Relaxed structures: amorphous SiO2/HfO2 with an oxide layer of 75% Gd and 25% Y

Each slab has the added oxide between SiO2 below and HfO2 above. Learned potentials melted, quenched and relaxed it. DFT then relaxed only its middle, for up to 12 steps.

A slab (Gd6Hf24O108Si24Y2), relaxed in r2SCAN:
164
Lattice="10.5 0 0 0 10.5 0 0 0 29" pbc="T T F"
O 3.771 7.743 5.125
O 9.585 5.311 5.228
O 9.933 0.17 5.403
O 9.465 2.635 5.351
O 1.26 6.575 5.402
O 5.697 9.625 5.405
O 1.648 9.165 5.503
O 7.476 1.032 5.766
Si 2.315 7.725 5.821
O 9.752 8.157 5.781
O 6.062 6.858 5.896
Si 5.131 8.196 5.912
Si 10.224 6.617 5.966
Si 9.016 1.282 6.119
O 4.958 1.707 6.102
Si 0.182 9.459 6.119
Si 6.038 0.501 6.228
Si 9.757 3.975 6.156
O 5.662 4.224 6.47
O 0.708 3.971 6.873
Si 4.71 3.021 7.04
O 3.136 3.356 7.068
Si 5.891 5.716 7.07
O 8.655 4.036 7.345
O 2.402 7.455 7.431
O 9.818 6.382 7.538
O 4.741 8.423 7.482
O 9.345 1.273 7.74
O 0.458 9.829 7.694
O 6.136 0.165 7.788
Si 1.774 3.389 7.938
O 4.539 5.926 7.961
O 7.151 5.95 8.059
Si 8.667 5.42 8.179
Si 3.788 7.325 8.238
O 1.317 1.88 8.369
Si 0.189 0.711 8.528
O 5.104 2.772 8.584
Si 5.453 1.102 8.989
O 1.88 4.214 9.327
O 4.158 0.21 9.427
O 9.104 5.54 9.777
O 3.813 7.847 9.764
O 1.907 9.536 9.8
O 10.247 0.278 10.012
O 10.129 8.061 10.041
Si 3.455 9.446 10.191
O 6.436 1.191 10.263
Si 0.46 9.393 10.529
Si 9.966 6.592 10.72
Si 1.734 4.588 10.898
O 1.015 6.05 10.956
O 5.638 3.256 11.631
O 3.221 4.611 11.573
O 3.758 9.393 11.743
Si 6.26 1.75 11.775
O 0.795 3.617 11.778
O 0.655 9.351 12.09
O 9.29 6.772 12.207
Si 4.544 4.156 12.448
O 7.721 1.663 12.479
O 5.298 0.856 12.709
O 5.258 5.553 12.811
Gd 4.102 7.605 12.83
O 10.28 1.661 13.083
Si 0.161 3.246 13.237
O 6.27 7.882 13.194
Si 8.849 1.087 13.534
Gd 7.41 6.053 13.463
Gd 10.306 8.27 13.641
O 8.765 9.963 13.553
O 9.369 4.107 13.72
O 4.157 3.328 13.792
Gd 6.479 9.863 14.008
Gd 3.696 1.154 14.278
O 1.982 8.049 14.276
O 1.347 3.217 14.368
O 4.252 9.24 14.416
O 8.43 1.543 15.034
O 6.828 4.813 15.232
O 8.681 7.594 15.217
Si 2.93 8.855 15.322
O 5.583 1.12 15.471
Y 8.534 3.58 15.787
O 2.491 10.374 15.79
Gd 4.962 3.812 15.896
O 3.099 5.155 16.066
Hf 1.715 3.742 16.247
O 6.857 9.334 16.181
O 3.207 2.311 16.413
O 10.393 4.515 16.394
Si 8.152 8.419 16.495
O 3.292 7.964 16.571
Hf 6.435 0.688 17.237
O 9.074 9.465 17.369
O 5.763 2.587 17.626
Hf 2.787 0.688 17.726
O 0.967 2.118 17.722
O 7.997 7.306 17.739
O 8.327 1.794 17.796
O 8.005 4.648 17.848
Hf 3.135 6.414 17.788
O 1.24 7.273 17.911
O 1.152 10.06 17.936
O 4.678 10.492 17.879
Y 10.063 5.884 18.055
O 5.043 7.369 18.123
Hf 9.993 0.621 18.25
O 4.706 4.872 18.163
O 1.847 4.694 18.308
Hf 6.476 5.936 18.498
O 6.749 9.754 19.045
Hf 5.019 3.196 19.383
Hf 8.199 3.244 19.377
Hf 1.139 3.251 19.446
Hf 1.305 8.594 19.409
Hf 4.839 8.908 19.352
Hf 8.355 8.598 19.479
O 3.01 9.807 19.484
O 3.099 2.25 19.578
O 9.957 4.349 19.559
O 3.022 7.247 19.814
O 9.947 9.822 19.771
O 10.02 1.907 19.875
O 6.559 1.963 19.936
O 6.561 4.494 19.88
O 9.979 7.273 19.871
O 6.736 7.26 19.976
O 1.304 3.167 21.518
O 4.81 3.166 21.512
O 8.308 3.167 21.515
O 1.309 8.418 21.528
O 4.811 8.419 21.528
O 8.313 8.421 21.529
O 1.308 0.64 21.715
O 4.809 0.639 21.714
O 8.309 0.64 21.722
O 1.31 5.892 21.716
O 4.81 5.892 21.711
O 8.309 5.895 21.716
Hf 3.059 1.756 21.998
Hf 6.559 1.755 22
Hf 10.058 1.758 22.004
Hf 3.061 7.009 22.009
Hf 6.56 7.01 22.008
Hf 10.06 7.01 22.01
Hf 1.309 4.421 23.102
Hf 4.809 4.419 23.096
Hf 8.307 4.419 23.1
Hf 1.309 9.674 23.111
Hf 4.808 9.674 23.111
Hf 8.309 9.672 23.115
O 3.059 0.323 23.532
O 6.556 0.321 23.536
O 10.06 0.323 23.536
O 3.06 3.128 23.467
O 6.558 3.125 23.469
O 10.055 3.127 23.475
O 3.061 5.568 23.529
O 6.557 5.567 23.529
O 10.059 5.568 23.53
O 3.059 8.38 23.482
O 6.561 8.377 23.484
O 10.062 8.38 23.485

A slab (Gd6Hf24O108Si24Y2), relaxed in r2SCAN:
164
Lattice="10.5 0 0 0 10.5 0 0 0 29" pbc="T T F"
O 0.125 0.099 5.031
O 0.422 7.996 5.088
O 2.744 9.601 5.238
O 8.546 9.056 5.334
O 8.246 1.367 5.455
Si 1.164 9.407 5.496
O 7.656 3.997 5.639
O 8.871 6.288 5.598
Si 9.131 0.048 5.737
Si 9.46 7.758 5.818
O 4.395 0.877 6.187
O 6.388 6.367 6.175
O 4.925 8.612 6.252
Si 7.792 2.586 6.445
Si 7.702 5.45 6.374
Si 3.871 9.848 6.422
O 3.899 6.18 6.895
Si 5.206 7.167 6.935
O 3.931 3.467 6.999
O 6.352 2.299 7.098
O 1.158 9.436 7.108
Si 4.771 2.083 7.231
O 9.299 10.493 7.367
O 9.624 7.905 7.454
O 8.867 2.793 7.656
Si 3.706 4.853 7.831
Si 10.282 9.322 7.914
O 7.91 5.144 7.979
O 3.472 9.816 8.01
O 2.251 5.004 8.529
O 5.641 7.363 8.5
O 4.45 1.598 8.744
Si 8.786 3.986 8.767
O 10.261 4.591 9.001
O 4.72 4.969 9.097
Si 3.943 0.141 9.316
O 0.089 9.539 9.461
Si 5.305 6.35 9.687
Si 1.187 4.794 9.777
O 2.539 0.164 10.089
O 8.157 3.872 10.309
O 5.052 9.905 10.268
O 6.63 5.955 10.417
Si 1.144 10.054 10.574
O 1.263 3.399 10.668
O 4.43 7.312 10.687
O 1.389 6.024 10.771
O 0.47 0.906 11.278
Si 7.48 4.973 11.327
Si 5.104 8.707 11.404
O 1.186 8.949 11.721
Si 1.351 2.272 11.805
O 6.681 8.366 11.786
O 8.348 6.121 12.115
O 2.841 1.935 12.211
Gd 2.56 7.111 12.225
O 6.487 4.263 12.418
O 3.898 5.283 12.615
O 4.101 8.872 12.61
Si 7.794 7.564 12.684
O 0.468 2.36 13.224
O 9.033 8.423 13.224
Gd 10.319 10.235 13.238
Si 5.098 4.512 13.281
Gd 3.508 1.215 14.131
O 4.962 3.088 14.072
O 7.092 7.214 14.148
O 1.904 10.035 14.143
O 8.812 3.492 14.305
O 8.744 0.631 14.495
Si 10.367 3.224 14.522
O 0.884 4.551 14.509
Y 7.112 2.076 14.569
O 1.593 7.328 14.575
O 5.384 5.382 14.714
O 5.386 0.549 15.1
Si 1.574 8.906 15.248
Si 6.015 6.762 15.293
Si 1.129 5.883 15.429
O 10.489 9.29 15.556
Gd 8.828 7.714 15.682
O 4.994 7.877 15.69
O 0.112 2.232 15.865
O 3.053 2.365 15.982
O 10.255 6.24 16.12
Gd 4.198 4.112 16.297
Hf 9.334 0.63 16.428
O 2.382 5.597 16.421
O 6.987 6.336 16.539
O 2.533 9.129 16.505
O 7.722 1.946 16.604
O 7.931 9.519 16.64
Y 4.848 9.759 16.684
Gd 1.707 2.275 17.737
O 0.546 0.261 17.921
O 5.908 3.929 17.97
O 0.657 4.233 18.19
O 3.317 0.393 18.255
O 3.275 4.105 18.321
O 8.522 7.488 18.329
O 0.775 7.552 18.307
O 8.446 4.049 18.424
O 3.234 7.492 18.424
O 6.053 0.381 18.505
O 8.642 0.655 18.467
Hf 7.345 5.709 18.489
Hf 7.278 2.322 18.587
Hf 1.92 5.778 18.574
Hf 1.993 9.224 18.557
Hf 7.519 9.344 18.571
O 5.843 8.313 18.683
O 5.785 5.793 19.743
O 0.558 2.265 19.843
Hf 4.618 4.019 19.791
Hf 9.965 4.028 19.818
Hf 10.064 0.587 19.898
Hf 4.478 0.749 19.852
Hf 4.522 7.435 19.87
Hf 9.953 7.5 19.856
O 5.805 2.371 20.005
O 0.57 5.801 20.142
O 0.643 9.332 20.106
O 3.331 2.321 20.305
O 8.539 2.316 20.319
O 3.282 5.743 20.301
O 8.532 5.833 20.271
O 3.503 9.318 20.274
O 8.546 9.276 20.314
O 4.477 0.552 21.949
O 9.729 0.553 21.961
O 4.477 4.059 21.954
O 9.728 4.055 21.962
O 9.729 7.55 21.961
O 4.476 7.551 21.951
O 1.95 0.552 22.147
O 1.947 4.055 22.142
O 1.947 7.549 22.148
O 7.201 0.553 22.151
O 7.202 4.054 22.151
O 7.201 7.553 22.154
Hf 3.066 2.304 22.429
Hf 8.319 2.303 22.442
Hf 3.067 5.803 22.434
Hf 8.319 5.805 22.445
Hf 3.065 9.301 22.431
Hf 8.317 9.303 22.443
Hf 0.484 0.551 23.542
Hf 5.727 0.552 23.536
Hf 0.485 4.052 23.543
Hf 5.731 4.053 23.539
Hf 0.482 7.55 23.546
Hf 5.726 7.552 23.54
O 4.434 2.304 23.903
O 9.689 2.303 23.916
O 4.433 5.811 23.912
O 9.686 5.809 23.922
O 4.434 9.304 23.904
O 9.69 9.304 23.915
O 1.632 2.305 23.958
O 6.875 2.303 23.963
O 1.631 5.798 23.965
O 6.875 5.801 23.967
O 1.632 9.3 23.964
O 6.876 9.303 23.967

A slab (Gd6Hf24O108Si24Y2), relaxed in r2SCAN:
164
Lattice="10.5 0 0 0 10.5 0 0 0 29" pbc="T T F"
O 7.008 1.477 5.261
O 7.602 4.289 5.294
O 7.91 9.407 5.347
O 3.692 1.853 5.462
O 8.846 6.849 5.52
O 3.615 4.779 5.562
O 2.352 7.379 5.637
O 5.194 10.15 5.665
O 0.074 8.82 5.87
Si 6.789 10.482 5.906
Si 7.038 2.917 6.031
O 2.514 9.981 5.963
Si 9.007 8.393 6.072
Si 3.836 0.393 6.215
Si 3.943 3.288 6.216
Si 7.943 5.652 6.167
Si 2.973 6.073 6.384
Si 1.629 8.667 6.358
O 6.534 6.389 6.479
O 5.534 3.272 6.572
O 1.665 5.462 7.136
O 8.116 2.613 7.197
O 2.869 3.189 7.446
O 4.109 6.675 7.39
O 8.678 5.124 7.531
O 6.96 10.434 7.526
O 0.127 3.354 7.749
O 8.649 8.45 7.671
O 3.984 0.674 7.821
Si 5.672 6.67 7.81
Si 1.584 4.051 7.914
Si 9.042 3.619 8.045
O 1.655 8.47 7.984
Si 7.398 9.168 8.447
O 6.181 8.06 8.506
O 5.913 5.393 8.778
Si 3.926 0.49 9.406
O 1.445 4.429 9.507
Si 2.116 8.518 9.537
O 8.781 3.329 9.579
O 3.301 9.563 9.634
O 7.987 9.662 9.846
O 4.33 3.63 9.864
O 5.335 0.327 10.237
O 3.014 1.541 10.238
Si 5.535 4.661 10.162
O 2.843 7.216 10.201
O 0.95 9.157 10.491
O 6.684 3.793 10.833
Si 3.574 2.839 11.05
Si 8.366 3.703 11.107
Si 1.006 4.313 11.064
O 4.872 5.737 11.195
O 5.12 8.308 11.207
O 8.521 5.307 11.389
Si 4.012 7.114 11.369
Si 8.203 9.366 11.404
O 10.25 3.401 11.574
Si 5.347 9.842 11.566
O 2.341 3.649 11.706
O 0.851 5.797 11.71
O 8.205 7.815 11.691
Si 0.643 9.557 12.041
O 9.541 10.082 12.011
O 6.924 10.099 12.119
O 4.489 2.53 12.341
O 8.124 2.598 12.329
Si 8.173 6.403 12.496
O 1.298 0.334 12.808
O 3.446 7.061 12.845
O 4.578 10.439 12.818
O 0.792 8.188 12.858
Si 0.518 6.607 13.069
Gd 6.331 1.661 13.172
Gd 9.886 1.722 13.334
O 6.87 6.202 13.391
O 9.459 6.424 13.505
Y 3.175 1.205 14.017
Gd 3.817 5.243 14.007
O 2.868 3.35 14.222
O 1.387 6.019 14.324
O 8.025 1.006 14.633
O 5.267 1.223 15.294
O 10.356 2.472 15.285
Gd 6.859 6.672 15.506
O 0.091 8.403 15.569
O 5.312 5.102 15.687
O 7.248 8.797 15.841
Y 1.617 3.62 15.882
Hf 6.896 0.169 16.014
Hf 1.562 7.276 15.958
O 2.574 1.474 16.071
O 3.197 8.377 16.153
O 2.849 5.574 16.274
O 8.567 6.22 16.705
Gd 9.3 8.508 17.302
Hf 4.061 1.59 17.395
Gd 9.855 1.706 17.351
Hf 4.375 5.019 17.461
O 3.053 3.389 17.592
O 0.486 6.693 17.631
O 8.024 0.27 17.696
O 5.524 3.226 17.655
O 5.285 6.982 17.693
O 0.247 10.22 17.672
O 5.463 10.384 17.653
O 0.434 3.674 17.818
Hf 4.006 8.808 17.863
Hf 9.316 4.956 18.028
O 8.316 3.194 18.108
O 2.993 0.022 18.197
O 2.435 8.251 18.939
O 7.621 8.413 19.006
O 7.564 5.367 19.093
Hf 2.081 3.215 19.349
Hf 6.638 3.478 19.262
O 2.377 5.201 19.305
Hf 1.295 10.149 19.27
Hf 6.725 10.228 19.294
Hf 6.37 6.912 19.433
O 0.723 1.62 19.524
O 3.799 2.011 19.518
Hf 1.211 6.765 19.508
O 5.099 5.12 19.599
O 10.45 8.601 19.723
O 5.141 8.73 19.706
O 6.666 1.602 19.826
O 10.116 5.4 19.764
O 3.009 3.431 21.25
O 8.258 3.421 21.251
O 3.008 6.939 21.254
O 8.258 6.924 21.254
O 3.009 10.437 21.257
O 8.258 10.42 21.256
O 5.538 3.428 21.446
O 5.538 6.931 21.448
O 5.538 10.428 21.45
O 0.288 3.428 21.452
O 0.286 6.933 21.454
O 0.288 10.43 21.452
Hf 4.422 1.679 21.735
Hf 9.674 1.677 21.738
Hf 4.426 5.18 21.732
Hf 9.676 5.177 21.737
Hf 4.421 8.68 21.739
Hf 9.672 8.68 21.741
Hf 1.763 3.431 22.838
Hf 7.011 3.423 22.836
Hf 1.76 6.934 22.84
Hf 7.009 6.924 22.839
Hf 1.758 10.433 22.844
Hf 7.007 10.423 22.841
O 3.056 1.686 23.212
O 8.303 1.672 23.209
O 3.059 5.183 23.204
O 8.308 5.168 23.209
O 3.054 8.684 23.214
O 8.303 8.669 23.215
O 0.613 1.682 23.268
O 5.862 1.676 23.263
O 0.618 5.182 23.263
O 5.865 5.177 23.26
O 0.611 8.685 23.27
O 5.861 8.676 23.267

A slab (Gd6Hf24O108Si24Y2), relaxed in r2SCAN:
164
Lattice="10.5 0 0 0 10.5 0 0 0 29" pbc="T T F"
O 0.666 5.363 5.035
O 9.705 2.914 5.117
O 2.442 7.147 5.404
O 10.183 0.298 5.543
O 4.953 0.424 5.475
O 7.594 1.298 5.555
O 0.193 8.203 5.641
O 2.316 9.972 5.641
Si 10.303 4.247 5.85
Si 9.18 1.547 5.893
O 4.221 5.457 5.883
Si 0.956 6.766 5.858
O 5.508 2.968 6.01
O 6.653 5.391 6.148
O 4.506 8.368 6.103
Si 0.749 9.684 6.107
Si 6.073 1.426 6.157
Si 3.874 9.891 6.178
O 9.153 5.271 6.309
Si 3.725 6.947 6.34
Si 5.353 4.503 6.527
O 0.578 3.699 7.171
Si 7.882 5.614 7.153
O 9.308 1.839 7.492
O 0.909 6.389 7.457
O 6.154 0.969 7.723
O 0.769 9.697 7.74
O 3.804 10.355 7.742
O 7.91 7.113 7.804
O 3.369 6.848 7.936
O 5.13 4.514 8.148
Si 10.492 2.656 8.267
O 7.689 4.542 8.375
O 1.204 1.643 8.645
Si 2.011 6.292 8.643
Si 4.909 0.551 8.692
Si 1.015 0.059 9.044
Si 6.295 4.694 9.322
O 2.174 4.875 9.422
Si 7.641 7.149 9.43
O 4.019 1.554 9.687
O 6.28 6.31 9.695
O 5.572 10.041 9.729
O 10.056 2.959 9.815
O 1.713 7.423 9.809
O 2.292 10.133 9.96
O 10.244 0.225 10.064
O 8.88 6.385 10.155
O 7.569 8.565 10.155
O 6.291 3.89 10.689
Si 2.943 0.924 10.765
Si 10.487 1.679 10.786
Si 6.744 9.781 10.787
Si 2.022 4.926 11.047
O 7.739 0.494 11.073
O 1.571 1.678 11.243
Si 2.476 7.664 11.222
O 0.461 5.322 11.284
O 3.87 8.438 11.32
Si 9.509 6.012 11.572
O 2.976 6.15 11.636
O 3.763 0.445 12.112
O 9.619 1.893 12.137
O 2.358 3.812 12.099
O 5.984 9.516 12.232
O 1.554 8.266 12.4
O 8.836 4.883 12.479
O 9.671 7.33 12.507
Si 4.364 9.425 12.477
Si 8.314 0.915 12.552
Gd 6.874 3.971 12.877
O 7.113 1.805 13.201
Y 0.301 3.845 13.398
Si 0.503 7.504 13.436
O 8.73 10.164 13.395
Gd 3.295 5.109 13.894
O 1.109 6.059 13.869
O 5.019 3.79 14.029
O 4.096 9.215 14.051
Y 5.33 0.983 14.364
O 9.582 2.92 14.731
O 2.052 3.55 14.705
O 0.242 8.447 14.708
O 7.251 4.462 15.324
Gd 8.605 9.315 15.351
O 6.435 10.01 15.469
O 4.109 2.094 15.752
O 4.297 5.765 15.832
O 7.518 7.325 15.788
O 6.585 2.109 16.037
O 1.558 0.812 16.122
Hf 5.339 3.849 16.067
Gd 1.696 9.268 16.13
Hf 8.496 2.957 16.248
Gd 5.302 8.06 16.205
O 9.01 0.787 16.343
Hf 2.272 2.591 16.393
O 1.409 4.299 17.19
Hf 7.786 5.978 17.209
O 9.268 4.557 17.271
O 4.667 9.991 17.286
Hf 6.358 0.606 17.409
O 3.843 3.687 17.622
O 3.162 8.091 17.595
O 0.053 9.165 17.605
O 6.654 4.303 17.718
O 7.597 9.618 17.849
Gd 2.876 5.756 18.003
O 6.18 7.083 18.099
Hf 9.592 0.461 18.188
O 0.135 2.143 18.301
O 7.986 1.77 18.362
O 8.729 7.054 18.679
Hf 0.19 4.094 18.83
O 3.028 0.942 18.883
O 5.573 1.766 18.892
O 0.855 6.231 18.867
Hf 3.619 9.577 18.998
Hf 0.125 7.989 19.319
Hf 7.23 8.316 19.321
Hf 3.781 2.709 19.433
Hf 7.043 3.213 19.41
O 2.116 4.003 19.767
O 8.842 4.101 19.848
O 1.79 9.065 19.808
O 5.458 9.328 19.84
O 9.064 9.426 19.85
O 5.292 4.08 19.947
O 0.167 2.778 21.494
O 3.67 2.775 21.489
O 7.168 2.779 21.489
O 0.175 8.028 21.476
O 3.67 8.027 21.487
O 7.169 8.029 21.48
O 0.173 0.058 21.673
O 3.674 0.054 21.686
O 7.171 0.056 21.68
O 0.175 5.303 21.678
O 3.672 5.303 21.679
O 7.173 5.306 21.677
Hf 1.923 4.187 21.973
Hf 5.423 4.189 21.968
Hf 8.921 4.191 21.974
Hf 1.922 9.44 21.965
Hf 5.423 9.441 21.97
Hf 8.922 9.444 21.959
Hf 0.171 1.523 23.074
Hf 3.673 1.526 23.075
Hf 7.172 1.528 23.073
Hf 0.175 6.78 23.062
Hf 3.674 6.774 23.07
Hf 7.173 6.779 23.065
O 1.922 2.82 23.449
O 5.42 2.82 23.444
O 1.917 8.072 23.44
O 5.426 8.069 23.442
O 8.924 8.074 23.43
O 1.919 0.377 23.493
O 5.425 0.378 23.501
O 8.924 0.379 23.49
O 8.915 2.823 23.451
O 1.925 5.629 23.494
O 5.423 5.628 23.493
O 8.924 5.634 23.492

A slab (Gd6Hf24O108Si24Y2), relaxed in r2SCAN:
164
Lattice="10.5 0 0 0 10.5 0 0 0 30" pbc="T T F"
O 6.724 8.22 5.447
O 9.567 7.525 5.469
O 1.742 6.793 5.925
O 4.538 7.1 5.968
Si 8.147 7.855 6.237
Si 0.199 6.823 6.447
Si 5.357 8.448 6.386
O 7.968 3.675 6.617
O 10.166 5.298 6.697
Si 3.17 6.574 6.697
O 4.016 9.436 6.728
O 6.979 1.038 6.91
O 5.403 3.307 6.897
O 3.407 5.007 6.949
O 8.493 9.266 7.019
O 7.877 6.436 7.082
Si 6.842 2.643 7.245
Si 8.683 5.002 7.303
O 6.141 8.973 7.743
Si 7.304 10.127 7.73
O 0.11 7.643 7.849
Si 4.506 4.257 7.864
O 3.148 7.397 8.101
Si 3.329 9.028 8.176
O 1.824 9.548 8.426
O 5.345 5.358 8.777
O 6.963 2.756 8.855
O 3.683 3.305 8.875
O 8.854 4.557 8.876
Si 0.592 8.653 9.013
O 7.638 0.006 9.257
O 9.391 1.949 9.503
O 4.172 9.455 9.492
O 10.077 9.801 9.496
Si 8.337 3.201 9.665
Si 9.036 0.425 9.962
O 0.781 7.601 10.205
Si 5.458 5.919 10.307
Si 3.713 3.517 10.509
O 5.477 7.511 10.503
O 3.908 5.337 10.859
Si 4.397 8.686 10.886
O 2.216 3.317 11.065
O 8.102 3.292 11.217
O 6.653 5.385 11.249
O 4.971 3.018 11.298
O 9.361 6.014 11.352
O 3.152 7.792 11.436
Si 0.221 6.866 11.507
O 8.83 0.293 11.581
O 1.447 5.914 12.022
Si 3.015 6.296 12.027
O 4.706 9.793 11.984
Si 7.982 5.774 12.207
O 2.951 1.278 12.318
O 0.386 1.704 12.258
Si 1.839 2.434 12.398
O 10.459 8.035 12.583
O 7.524 7.266 12.722
Si 9.615 0.912 12.847
Gd 6.655 2.877 12.807
Si 4.123 0.419 13.025
O 3.746 6.1 13.413
O 8.181 4.774 13.462
O 5.392 1.218 13.606
O 1.696 3.335 13.71
O 8.695 1.839 13.805
O 10.158 10.233 13.917
Si 7.436 8.043 14.134
Si 10.415 8.601 14.073
O 6.824 9.487 14.102
O 3.436 10.312 14.348
Y 10.252 3.559 14.604
O 5.643 3.753 14.733
O 9.022 8.031 14.769
O 1.227 8.284 14.922
Gd 4.943 5.763 15.129
O 6.735 7.029 15.222
Gd 5.459 10.39 15.646
Gd 1.776 0.089 15.893
O 0.159 1.893 15.864
O 10.416 5.444 15.971
Gd 8.835 0.566 16.081
O 6.841 1.761 16.103
Si 6.129 3.197 16.185
Gd 8.521 6.455 16.497
Y 1.68 6.724 16.506
O 7.164 4.409 16.709
O 3.451 5.513 16.662
O 3.6 9.535 16.731
O 7.215 9.53 16.741
O 10.479 9.666 16.734
O 4.926 3.141 17.293
O 8.878 8.035 18.311
O 1.806 8.119 18.318
O 1.855 0.218 18.444
O 1.825 3.04 18.396
Hf 3.545 4.303 18.422
O 1.611 5.524 18.435
O 5.363 0.178 18.47
O 8.841 0.202 18.497
O 8.939 2.957 18.495
O 8.89 5.455 18.508
O 5.355 8.131 18.454
O 5.445 5.278 18.666
Hf 7.073 9.346 18.682
Hf 0.083 9.405 18.709
Hf 3.645 9.353 18.679
Hf 7.227 4.219 18.805
Hf 0.124 4.065 18.875
O 3.804 2.656 19.802
Hf 1.944 1.585 19.916
O 6.928 2.605 19.921
Hf 5.33 1.388 20.04
Hf 8.87 1.513 19.988
Hf 1.837 6.804 20.011
Hf 5.331 6.787 19.989
Hf 8.877 6.828 20.04
O 0.102 7.92 20.212
O 3.565 7.888 20.183
O 7.128 7.859 20.186
O 0.172 2.635 20.276
O 3.489 5.36 20.305
O 0.091 0.153 20.403
O 3.588 0.152 20.439
O 7.134 0.124 20.452
O 0.092 5.351 20.475
O 7.231 5.355 20.483
O 1.858 1.277 22.102
O 5.37 1.278 22.1
O 8.863 1.284 22.1
O 1.867 6.526 22.095
O 5.362 6.528 22.097
O 8.862 6.531 22.094
O 1.864 3.997 22.291
O 5.363 3.999 22.287
O 8.863 4.004 22.295
O 1.861 9.249 22.292
O 5.362 9.251 22.296
O 8.862 9.254 22.291
Hf 0.114 5.115 22.578
Hf 3.613 5.115 22.578
Hf 7.112 5.117 22.577
Hf 0.112 10.369 22.584
Hf 3.612 10.363 22.583
Hf 7.112 10.369 22.584
Hf 1.862 2.53 23.685
Hf 5.364 2.531 23.682
Hf 8.863 2.531 23.686
Hf 1.861 7.777 23.681
Hf 5.362 7.778 23.683
Hf 8.861 7.781 23.679
O 0.115 6.485 24.049
O 0.11 1.235 24.061
O 3.615 1.234 24.052
O 7.117 1.236 24.06
O 0.114 3.678 24.109
O 3.613 3.676 24.108
O 7.11 3.679 24.106
O 3.613 6.482 24.053
O 7.111 6.485 24.052
O 0.11 8.926 24.108
O 3.609 8.925 24.111
O 7.112 8.927 24.109

A slab (Gd6Hf24O108Si24Y2), relaxed in r2SCAN:
164
Lattice="10.5 0 0 0 10.5 0 0 0 29" pbc="T T F"
O 8.241 4.316 5.126
O 0.232 5.026 5.245
O 5.349 4.508 5.258
O 10.277 2.437 5.647
O 2.716 5.594 5.659
O 0.695 7.567 5.716
Si 9.689 3.949 5.831
Si 6.854 4.629 5.941
O 0.072 10.287 5.894
O 8.18 1.117 6.088
Si 1.188 6.043 6.063
O 2.595 9.152 6.074
Si 3.985 4.705 6.184
O 5.634 1.477 6.307
Si 9.772 1.103 6.446
O 3.477 3.138 6.423
Si 0.996 9.025 6.382
O 6.851 6.189 6.45
O 5.046 8.304 6.887
Si 7.044 1.832 7.003
Si 4.295 1.884 7.12
O 6.988 3.467 7.092
Si 3.743 9.258 7.224
O 3.729 0.395 7.437
O 4.532 5.652 7.434
Si 5.669 6.847 7.39
O 9.613 4.097 7.459
O 0.929 5.877 7.674
O 0.747 9.041 7.993
O 9.845 1.242 8.097
O 7.288 1.22 8.499
O 4.702 2.615 8.504
Si 10.188 5.199 8.497
O 3.22 8.6 8.617
O 8.946 6.193 8.781
O 6.398 7.083 8.815
Si 8.699 1.519 9.276
Si 1.746 8.78 9.272
Si 7.686 6.665 9.654
O 0.385 4.626 9.85
O 8.336 2.938 10.026
Si 4.308 2.844 10.093
O 2.964 3.785 10.109
O 1.393 10.106 10.117
O 0.937 2.136 10.248
O 1.776 7.577 10.38
O 9.345 0.589 10.464
O 7.29 5.368 10.471
O 5.691 3.462 10.611
O 7.978 7.91 10.634
Si 1.424 3.632 10.652
Si 0.443 0.71 10.757
Si 7.219 3.823 10.838
O 4.047 1.661 11.203
Si 2.173 7.722 11.969
O 1.274 3.771 12.248
O 2.802 9.211 12.218
Si 7.89 7.814 12.252
O 0.727 0.575 12.402
O 7.502 3.838 12.426
O 8.698 6.385 12.574
O 0.723 7.724 12.727
Si 4.462 1.669 12.834
O 3.024 6.595 12.757
O 6.422 7.872 12.927
O 8.733 9.044 12.908
Si 2.035 10.304 13.099
O 5.699 0.724 13.178
Si 8.243 4.971 13.321
O 4.352 3.129 13.506
O 3.061 0.943 13.562
Gd 0.937 5.585 13.58
O 9.62 4.262 13.738
Y 0.475 2.519 14.204
Gd 5.08 6.62 14.27
Hf 10.136 8.599 14.267
O 7.259 5.567 14.468
O 1.376 9.741 14.502
Gd 6.506 9.743 14.608
O 10.208 6.807 15.088
O 1.491 4.216 15.203
O 4.237 9.002 15.181
O 9.287 2.137 15.536
Gd 3.559 3.301 15.537
O 8.64 8.744 15.528
O 6.352 7.685 15.676
O 4.541 1.308 15.878
O 1.772 1.562 15.91
O 4.825 5.074 15.952
Hf 8.156 6.764 15.996
Hf 3.092 10.399 15.981
O 8.829 4.749 16.329
Si 8.469 3.17 16.472
O 6.918 2.913 16.88
O 6.673 10.332 16.871
O 1.758 9.729 17.523
Hf 5.653 1.342 17.599
Y 0.206 4.984 17.599
O 6.946 6.383 17.694
Gd 5.609 8.433 17.664
Gd 0.464 1.372 17.757
O 9.398 6.965 17.788
O 4.202 10.277 17.827
O 9.338 2.979 17.902
O 4.42 3.126 17.887
Hf 5.361 5.003 17.9
O 4.267 6.666 17.96
O 9.644 10.038 18.036
O 1.629 3.527 18.241
O 1.485 6.627 18.198
Hf 0.365 8.39 18.39
O 7.05 1.362 19.184
O 7.152 8.499 19.282
O 1.845 1.267 19.448
Hf 3.08 2.961 19.447
O 6.856 4.624 19.399
Hf 8.141 6.613 19.387
Hf 8.272 10.199 19.445
Hf 8.152 3.089 19.542
Hf 3.025 6.839 19.482
Hf 2.983 10.137 19.457
O 3.959 4.907 19.816
O 9.466 4.945 19.792
O 1.745 8.526 19.832
O 4.324 1.344 19.918
O 4.282 8.431 19.89
O 9.47 1.406 19.989
O 9.557 8.303 19.969
O 3.088 3.143 21.556
O 8.337 3.137 21.557
O 3.087 6.638 21.556
O 8.336 6.64 21.556
O 3.086 10.137 21.555
O 8.336 10.139 21.557
O 0.367 3.138 21.752
O 5.615 3.138 21.754
O 0.365 6.634 21.753
O 5.615 6.64 21.751
O 0.363 10.137 21.753
O 5.616 10.139 21.753
Hf 4.504 1.388 22.037
Hf 9.752 1.388 22.039
Hf 4.502 4.889 22.039
Hf 9.752 4.886 22.039
Hf 4.502 8.389 22.038
Hf 9.751 8.385 22.038
Hf 1.84 3.137 23.142
Hf 7.089 3.138 23.143
Hf 1.839 6.635 23.142
Hf 7.088 6.638 23.141
Hf 1.838 10.136 23.14
Hf 7.09 10.138 23.143
O 3.136 1.389 23.508
O 8.386 1.391 23.514
O 3.135 4.891 23.515
O 8.383 4.889 23.511
O 3.136 8.388 23.513
O 8.387 8.388 23.515
O 0.694 1.388 23.565
O 5.944 1.387 23.568
O 0.692 4.886 23.569
O 5.942 4.889 23.566
O 0.695 8.386 23.563
O 5.945 8.39 23.565
